Relaxed structures from a DFT study of these cases:
- Ag in place of one Co atom 0.2 Å below the Al/Co-terminated CoAl(110) surface
- Ag in place of one Co atom 2.1 Å below the Al/Co-terminated CoAl(110) surface
- Ag in place of one Co atom 4.1 Å below the Al/Co-terminated CoAl(110) surface

They can include metastable forms, forms that only their symmetry keeps from distorting, and reference structures, such as a clean host or a free molecule. Many lattices were held, and may come from another functional. Learned potentials proposed many of the starting structures, and made any amorphous part.

A slab (1 Ag, 36 Al and 35 Co atoms), relaxed in rev-vdW-DF2 with the first 24 atoms held:
72
Lattice="8.509 0 0 -2.8363 8.0223 0 0 0 23.5" pbc="T T F"
Al 0 0 5.5
Co 6.145 0.669 5.5
Al 3.782 1.337 5.5
Co 1.418 2.006 5.5
Al -0.945 2.674 5.5
Co 5.2 3.343 5.5
Al 2.836 4.011 5.5
Co 0.473 4.68 5.5
Al -1.891 5.348 5.5
Co 4.255 6.017 5.5
Al 1.891 6.685 5.5
Co -0.473 7.354 5.5
Co 4.255 0 7.506
Al 1.891 0.669 7.506
Co -0.473 1.337 7.506
Al 5.673 2.006 7.506
Co 3.309 2.674 7.506
Al 0.945 3.343 7.506
Co -1.418 4.011 7.506
Al 4.727 4.68 7.506
Co 2.364 5.348 7.506
Al 0 6.017 7.506
Co -2.364 6.685 7.506
Al 3.782 7.354 7.506
Al 0 0 9.505
Co 6.145 0.67 9.512
Al 3.78 1.337 9.502
Co 1.414 2.006 9.509
Al -0.947 2.677 9.511
Co 5.201 3.343 9.516
Al 2.836 4.011 9.502
Co 0.471 4.679 9.516
Al -1.89 5.346 9.511
Co 4.259 6.017 9.509
Al 1.892 6.685 9.502
Co -0.473 7.352 9.512
Co 4.254 0 11.5
Al 1.887 0.668 11.519
Co -0.473 1.338 11.511
Al 5.671 2.009 11.526
Co 3.301 2.674 11.498
Al 0.943 3.346 11.526
Co -1.418 4.011 11.542
Al 4.73 4.677 11.526
Co 2.372 5.349 11.498
Al 0.001 6.013 11.525
Co -2.364 6.685 11.511
Al 3.786 7.355 11.519
Al 0 0 13.527
Co 6.151 0.676 13.504
Al 3.777 1.332 13.505
Co 1.414 2.009 13.507
Co 5.206 3.344 13.522
Al 2.836 4.012 13.521
Co 0.467 4.679 13.522
Co 4.258 6.014 13.507
Al 1.895 6.69 13.505
Co -0.479 7.347 13.504
Al -0.94 2.667 13.554
Al 6.613 5.355 13.554
Co 4.254 0 15.419
Co 3.36 2.655 15.425
Co 2.312 5.368 15.425
Co -0.46 1.322 15.469
Co 6.132 6.7 15.469
Al 1.911 0.675 15.656
Al 5.641 1.901 15.66
Al 1.067 3.297 15.657
Al 4.605 4.726 15.658
Al 0.031 6.122 15.66
Al 3.761 7.348 15.657
Ag -1.418 4.012 15.967

A slab (1 Ag, 36 Al and 35 Co atoms), relaxed in rev-vdW-DF2 with the first 24 atoms held:
72
Lattice="8.509 0 0 -2.8363 8.0223 0 0 0 23.5" pbc="T T F"
Al 0 0 5.5
Co 6.145 0.669 5.5
Al 3.782 1.337 5.5
Co 1.418 2.006 5.5
Al -0.945 2.674 5.5
Co 5.2 3.343 5.5
Al 2.836 4.011 5.5
Co 0.473 4.68 5.5
Al -1.891 5.348 5.5
Co 4.255 6.017 5.5
Al 1.891 6.685 5.5
Co -0.473 7.354 5.5
Co 4.255 0 7.506
Al 1.891 0.669 7.506
Co -0.473 1.337 7.506
Al 5.673 2.006 7.506
Co 3.309 2.674 7.506
Al 0.945 3.343 7.506
Co -1.418 4.011 7.506
Al 4.727 4.68 7.506
Co 2.364 5.348 7.506
Al 0 6.017 7.506
Co -2.364 6.685 7.506
Al 3.782 7.354 7.506
Al 0.004 0 9.509
Co 6.141 0.681 9.501
Al 3.78 1.336 9.509
Co 1.418 2.006 9.517
Al -0.943 2.675 9.509
Co 5.205 3.33 9.501
Al 2.832 4.011 9.509
Co 0.467 4.679 9.513
Al -1.888 5.35 9.509
Co 4.254 6.017 9.519
Al 1.888 6.683 9.509
Co -0.467 7.355 9.513
Co 4.251 0.001 11.524
Al 1.891 0.669 11.525
Co 8.034 1.339 11.521
Al 5.673 2.005 11.547
Co 3.311 2.672 11.522
Al 0.946 3.342 11.525
Co -1.415 4.009 11.524
Al 4.746 4.632 11.466
Co 2.371 5.35 11.531
Al 0 6.016 11.527
Co 6.138 6.683 11.531
Al 3.763 7.401 11.466
Co 6.149 0.652 13.531
Co 1.418 2.005 13.519
Co 5.196 3.358 13.531
Co 0.498 4.665 13.52
Co -0.498 7.368 13.519
Al 0.049 0.081 13.563
Al 3.788 1.339 13.556
Al 7.558 2.671 13.556
Al 2.787 3.93 13.564
Al -1.787 5.324 13.563
Ag 4.254 6.016 13.614
Al 1.786 6.709 13.563
Co 4.257 0.003 15.482
Co 8.028 1.339 15.486
Co 3.317 2.672 15.486
Co 7.088 4.007 15.482
Co 2.371 5.352 15.487
Co 6.137 6.681 15.487
Al 1.891 0.666 15.687
Al 5.673 2.005 15.693
Al 0.945 3.344 15.687
Al -0.001 6.016 15.689
Al 4.747 4.622 15.913
Al 3.762 7.411 15.912

A slab (1 Ag, 36 Al and 35 Co atoms), relaxed in rev-vdW-DF2 with the first 24 atoms held:
72
Lattice="8.509 0 0 -2.8363 8.0223 0 0 0 23.5" pbc="T T F"
Al 0 0 5.5
Co 6.145 0.669 5.5
Al 3.782 1.337 5.5
Co 1.418 2.006 5.5
Al -0.945 2.674 5.5
Co 5.2 3.343 5.5
Al 2.836 4.011 5.5
Co 0.473 4.68 5.5
Al -1.891 5.348 5.5
Co 4.255 6.017 5.5
Al 1.891 6.685 5.5
Co -0.473 7.354 5.5
Co 4.255 0 7.506
Al 1.891 0.669 7.506
Co -0.473 1.337 7.506
Al 5.673 2.006 7.506
Co 3.309 2.674 7.506
Al 0.945 3.343 7.506
Co -1.418 4.011 7.506
Al 4.727 4.68 7.506
Co 2.364 5.348 7.506
Al 0 6.017 7.506
Co -2.364 6.685 7.506
Al 3.782 7.354 7.506
Al 3.762 1.387 9.443
Al 1.91 6.636 9.443
Al 0 0 9.511
Co 6.141 0.667 9.533
Co 1.413 2.008 9.53
Al -0.946 2.675 9.511
Co 5.198 3.346 9.528
Al 2.836 4.011 9.529
Co 0.475 4.677 9.528
Al -1.89 5.348 9.511
Co 4.259 6.015 9.53
Co -0.468 7.355 9.533
Co 8.008 1.348 11.537
Co 3.309 2.664 11.547
Co -1.418 4.011 11.536
Co 2.364 5.359 11.547
Co -2.335 6.675 11.537
Ag 4.255 0 11.562
Al 1.789 0.7 11.559
Al 5.716 2.089 11.559
Al 0.95 3.344 11.556
Al 4.724 4.678 11.556
Al -0.043 5.934 11.56
Al 3.884 7.323 11.559
Co 6.14 0.666 13.547
Co -0.466 7.357 13.547
Al 0.001 0 13.582
Co 1.411 2.012 13.551
Al 7.56 2.672 13.581
Co 5.198 3.352 13.552
Al 2.837 4.011 13.588
Co 0.475 4.671 13.553
Al -1.887 5.351 13.581
Co 4.262 6.011 13.551
Al 3.759 1.401 13.687
Al 1.914 6.622 13.687
Co 4.256 0.001 15.523
Co -0.471 1.334 15.498
Co -1.417 4.012 15.49
Co -2.363 6.689 15.498
Co 3.294 2.716 15.553
Co 2.38 5.307 15.554
Al 1.889 0.676 15.717
Al 5.673 2.014 15.716
Al 0.926 3.335 15.723
Al 4.748 4.688 15.722
Al 0.001 6.011 15.717
Al 3.786 7.347 15.716
